Relaxed crystal structures

La2AsTe (P4/mmm), relaxed in r2SCAN+rVV10:
{"group": "P4/mmm", "cell": {"a": 4.471, "c": 6.322}, "sites": [["La", "1a", 0, 0, 0], ["La", "1d", 0.5, 0.5, 0.5], ["As", "1c", 0.5, 0.5, 0], ["Te", "1b", 0, 0, 0.5]]}

La2AsTe (R-3m), relaxed in r2SCAN+rVV10:
{"group": "R-3m", "cell": {"a": 4.43, "c": 22.281}, "sites": [["La", "6c", 0, 0, 0.2589], ["As", "3a", 0, 0, 0], ["Te", "3b", 0, 0, 0.5]]}

LaThAs2 (P4/mmm), relaxed in r2SCAN+rVV10:
{"group": "P4/mmm", "cell": {"a": 4.293, "c": 6.064}, "sites": [["La", "1a", 0, 0, 0], ["Th", "1d", 0.5, 0.5, 0.5], ["As", "1c", 0.5, 0.5, 0], ["As", "1b", 0, 0, 0.5]]}

CaLaAs2 (P4/mmm), relaxed in r2SCAN+rVV10:
{"group": "P4/mmm", "cell": {"a": 4.317, "c": 6.032}, "sites": [["La", "1a", 0, 0, 0], ["Ca", "1d", 0.5, 0.5, 0.5], ["As", "1c", 0.5, 0.5, 0], ["As", "1b", 0, 0, 0.5]]}

La3Th2As5 (I4/mmm), relaxed in r2SCAN+rVV10:
{"group": "I4/mmm", "cell": {"a": 4.306, "c": 30.455}, "sites": [["La", "2a", 0, 0, 0], ["La", "4e", 0, 0, 0.2007], ["Th", "4e", 0, 0, 0.4004], ["As", "2b", 0, 0, 0.5], ["As", "4e", 0, 0, 0.1001], ["As", "4e", 0, 0, 0.3023]]}

LaThAs2 (R-3m), relaxed in r2SCAN+rVV10:
{"group": "R-3m", "cell": {"a": 4.292, "c": 21.095}, "sites": [["La", "3a", 0, 0, 0], ["Th", "3b", 0, 0, 0.5], ["As", "6c", 0, 0, 0.2471]]}

La2Ga2As (R-3m), relaxed in r2SCAN+rVV10:
{"group": "R-3m", "cell": {"a": 4.299, "c": 24.272}, "sites": [["La", "6c", 0, 0, 0.4057], ["Ga", "6c", 0, 0, 0.1708], ["As", "3a", 0, 0, 0]]}

LaCuAs2 (P4/nmm), relaxed in r2SCAN:
{"group": "P4/nmm", "origin": 2, "cell": {"a": 4.013, "c": 10.374}, "sites": [["La", "2c", 0.25, 0.25, 0.239], ["Cu", "2b", 0.75, 0.25, 0.5], ["As", "2a", 0.75, 0.25, 0], ["As", "2c", 0.25, 0.25, 0.6414]]}

LaCuAs (P63/mmc), relaxed in r2SCAN+rVV10:
{"group": "P6_3/mmc", "cell": {"a": 4.135, "c": 8.585}, "sites": [["La", "2a", 0, 0, 0], ["Cu", "2c", "1/3", "2/3", 0.25], ["As", "2d", "1/3", "2/3", 0.75]]}
